Relaxed structures: Al0.625Ga0.375N/AlN on Al0.5625Ga0.4375N(10−10)

Each layer is strained to the substrate's lattice, and an alloy is one quasirandom cell.

Bulk Al0.625Ga0.375N, strained in its (10-10) plane (10 Al, 6 Ga and 16 N atoms), relaxed in r2SCAN+rVV10:
32
Lattice="10.124 0 0 0 6.274 0 0 -3.137 5.4154" pbc="T T T"
N 0.693 1.568 0.91
Al 3.772 1.568 0.905
N 5.681 1.569 0.94
Ga 8.864 1.568 0.914
N 0.693 4.705 0.91
Al 3.772 4.705 0.905
N 5.681 4.706 0.94
Ga 8.864 4.705 0.914
Al 1.266 0 1.805
N 3.159 0 1.763
Al 6.302 0 1.799
N 8.198 0 1.842
Al 1.266 3.137 1.805
N 3.159 3.137 1.763
Al 6.302 3.137 1.799
N 8.198 3.137 1.842
N 0.649 0 3.603
Ga 3.769 -0.001 3.611
N 5.713 0.001 3.577
Al 8.869 0 3.603
N 0.649 3.137 3.603
Ga 3.769 3.136 3.611
N 5.713 3.138 3.577
Al 8.869 3.137 3.603
Al 1.239 -1.569 4.509
Ga 6.333 -1.568 4.517
N 8.291 -1.568 4.474
Al 1.239 1.568 4.509
Ga 6.333 1.569 4.517
N 8.291 1.569 4.474
N 3.131 -1.569 4.551
N 3.131 1.568 4.551

A superlattice of the two layers (52 Al, 12 Ga and 64 N atoms), relaxed in r2SCAN:
128
Lattice="10.124 0 0 0 6.274 0 0 0 21.4882" pbc="T T T"
N 0.696 1.569 0.92
Al 3.787 1.569 0.894
N 5.7 1.569 0.905
Ga 8.857 1.569 0.909
N 0.696 4.706 0.92
Al 3.787 4.705 0.894
N 5.7 4.706 0.905
Ga 8.857 4.705 0.909
Al 1.271 0 1.81
N 3.168 0 1.752
Al 6.308 0 1.785
N 8.205 0 1.847
Al 1.271 3.137 1.81
N 3.168 3.137 1.752
Al 6.308 3.137 1.785
N 8.205 3.137 1.847
N 0.658 0 3.607
Ga 3.777 0 3.605
N 5.72 0 3.566
Al 8.877 0 3.605
N 0.658 3.137 3.607
Ga 3.777 3.137 3.605
N 5.72 3.137 3.566
Al 8.877 3.137 3.605
Al 1.248 1.569 4.51
N 3.14 1.569 4.547
Ga 6.341 1.569 4.51
N 8.3 1.569 4.477
Al 1.248 4.706 4.51
N 3.14 4.706 4.547
Ga 6.341 4.706 4.51
N 8.3 4.705 4.477
N 0.701 1.569 6.323
Al 3.78 1.569 6.317
Ga 8.87 1.568 6.334
N 0.701 4.706 6.323
Al 3.78 4.706 6.317
Ga 8.87 4.705 6.334
N 5.689 1.569 6.35
N 5.689 4.706 6.35
Al 1.273 0 7.216
N 3.167 0 7.176
Al 6.308 0 7.21
Al 1.273 3.137 7.216
N 3.167 3.137 7.176
Al 6.308 3.137 7.21
N 8.204 0 7.264
N 8.204 3.137 7.264
N 0.653 0 9.009
Ga 3.772 0 9.026
N 5.721 0 8.989
Al 8.873 0 9.027
N 0.653 3.137 9.009
Ga 3.772 3.137 9.026
N 5.721 3.137 8.989
Al 8.873 3.137 9.027
Al 1.23 1.569 9.916
Ga 6.347 1.569 9.928
N 8.313 1.568 9.921
Al 1.23 4.706 9.916
Ga 6.347 4.705 9.928
N 8.313 4.705 9.921
N 3.127 1.569 9.967
N 3.127 4.705 9.967
N 0.639 1.569 11.721
Al 3.771 1.568 11.733
Al 8.856 1.568 11.724
N 0.639 4.705 11.721
Al 3.771 4.705 11.733
Al 8.856 4.705 11.724
N 5.685 1.568 11.763
N 5.685 4.705 11.763
Al 1.252 0 12.6
N 3.164 0 12.608
Al 6.312 0 12.617
N 8.228 0 12.592
Al 1.252 3.137 12.6
N 3.164 3.137 12.608
Al 6.312 3.137 12.617
N 8.228 3.137 12.592
N 0.635 0 14.391
Al 3.779 0 14.393
N 5.697 0 14.403
Al 8.842 0 14.384
N 0.635 3.137 14.391
Al 3.779 3.137 14.393
N 5.697 3.137 14.403
Al 8.842 3.137 14.384
Al 1.249 1.569 15.269
N 3.166 1.568 15.268
Al 6.311 1.568 15.275
N 8.229 1.568 15.258
Al 1.249 4.705 15.269
N 3.166 4.705 15.268
Al 6.311 4.705 15.275
N 8.229 4.705 15.258
Al 8.843 1.568 17.046
Al 8.843 4.705 17.046
N 0.635 1.569 17.061
Al 3.779 1.568 17.055
N 5.697 1.569 17.063
N 0.635 4.705 17.061
Al 3.779 4.705 17.055
N 5.697 4.705 17.063
Al 1.249 0 17.938
N 3.165 0 17.929
Al 6.312 0 17.936
N 8.23 0 17.919
Al 1.249 3.137 17.938
N 3.165 3.137 17.929
Al 6.312 3.137 17.936
N 8.23 3.137 17.919
N 0.637 0 19.733
Al 3.782 0 19.716
N 5.695 0 19.724
Al 8.845 0 19.705
N 0.637 3.137 19.733
Al 3.782 3.137 19.716
N 5.695 3.137 19.724
Al 8.845 3.137 19.705
Al 1.262 1.569 20.607
N 3.175 1.568 20.591
Al 6.303 1.569 20.599
N 8.214 1.568 20.556
Al 1.262 4.706 20.607
N 3.175 4.705 20.591
Al 6.303 4.706 20.599
N 8.214 4.705 20.556
